Relaxed crystal structures

V2ZnB3 (Cmcm), relaxed in PBEsol:
{"group": "Cmcm", "cell": {"a": 3.004, "b": 24.749, "c": 2.944}, "sites": [["V", "4c", 0, 0.4479, 0.25], ["V", "4c", 0, 0.6504, 0.25], ["Zn", "4c", 0, 0.7816, 0.25], ["B", "4c", 0, 0.0176, 0.25], ["B", "4c", 0, 0.0878, 0.25], ["B", "4c", 0, 0.8749, 0.25]]}

Ni2ZnB2 (Cmmm), relaxed in r2SCAN:
{"group": "Cmmm", "cell": {"a": 2.955, "b": 11.004, "c": 2.794}, "sites": [["Zn", "2a", 0, 0, 0], ["B", "4i", 0, 0.2061, 0], ["Ni", "4j", 0, 0.3508, 0.5]]}

Tc2ZnSi3 (Amm2), relaxed in r2SCAN:
{"group": "Amm2", "cell": {"a": 4.435, "b": 4.444, "c": 7.889}, "sites": [["Tc", "2a", 0, 0, 0], ["Tc", "2b", 0.5, 0, 0.5103], ["Zn", "2a", 0, 0, 0.3279], ["Si", "2a", 0, 0, 0.6582], ["Si", "2b", 0.5, 0, 0.8397], ["Si", "2b", 0.5, 0, 0.1662]]}

Mn2ZnSi3 (Amm2), relaxed in r2SCAN:
{"group": "Amm2", "cell": {"a": 4.238, "b": 4.247, "c": 7.649}, "sites": [["Mn", "2a", 0, 0, 0], ["Mn", "2b", 0.5, 0, 0.5104], ["Zn", "2a", 0, 0, 0.3307], ["Si", "2a", 0, 0, 0.6553], ["Si", "2b", 0.5, 0, 0.8418], ["Si", "2b", 0.5, 0, 0.1608]]}

Zn3Al2SiO8 (C2/m), relaxed in r2SCAN:
{"group": "C2/m", "cell": {"a": 9.842, "b": 5.693, "c": 5.855, "beta": 125.02}, "sites": [["Zn", "2a", 0, 0, 0], ["Zn", "4i", 0.3715, 0, 0.1342], ["Al", "4f", 0.25, 0.25, 0.5], ["Si", "2c", 0, 0, 0.5], ["O", "8j", 0.0141, 0.221, 0.2956], ["O", "4i", 0.2467, 0, 0.2926], ["O", "4i", 0.2319, 0, 0.7138]]}

Tc2ZnSi3 (C2), relaxed in r2SCAN:
{"group": "C2", "cell": {"a": 4.56, "b": 7.966, "c": 4.804, "beta": 117.06}, "sites": [["Tc", "2a", 0, 0, 0], ["Tc", "2b", 0, 0.7449, 0.5], ["Zn", "2a", 0, 0.3377, 0], ["Si", "2a", 0, 0.6693, 0], ["Si", "2b", 0, 0.0832, 0.5], ["Si", "2b", 0, 0.4141, 0.5]]}

Tc2ZnSi3 (P4mm), relaxed in r2SCAN:
{"group": "P4mm", "cell": {"a": 3.135, "c": 7.943}, "sites": [["Tc", "1a", 0, 0, 0], ["Tc", "1b", 0.5, 0.5, 0.5313], ["Zn", "1a", 0, 0, 0.3421], ["Si", "1a", 0, 0, 0.6672], ["Si", "1b", 0.5, 0.5, 0.8419], ["Si", "1b", 0.5, 0.5, 0.1762]]}

Tc2ZnSi3 (P4/nmm), relaxed in r2SCAN:
{"group": "P4/nmm", "origin": 2, "cell": {"a": 3.139, "c": 16.076}, "sites": [["Tc", "2c", 0.25, 0.25, 0.8532], ["Tc", "2c", 0.25, 0.25, 0.3821], ["Zn", "2c", 0.25, 0.25, 0.0419], ["Si", "2c", 0.25, 0.25, 0.2083], ["Si", "2c", 0.25, 0.25, 0.7055], ["Si", "2c", 0.25, 0.25, 0.5417]]}

Tc2ZnSi3 (C2/c), relaxed in r2SCAN:
{"group": "C2/c", "cell": {"a": 11.718, "b": 9.147, "c": 5.83, "beta": 94.77}, "sites": [["Tc", "4e", 0, 0.1738, 0.25], ["Tc", "4e", 0, 0.7098, 0.25], ["Tc", "8f", 0.2426, 0.0658, 0.244], ["Zn", "8f", 0.0798, 0.4395, 0.4147], ["Si", "8f", 0.0824, 0.0621, 0.9142], ["Si", "8f", 0.1615, 0.3157, 0.0805], ["Si", "8f", 0.1675, 0.1886, 0.5824]]}
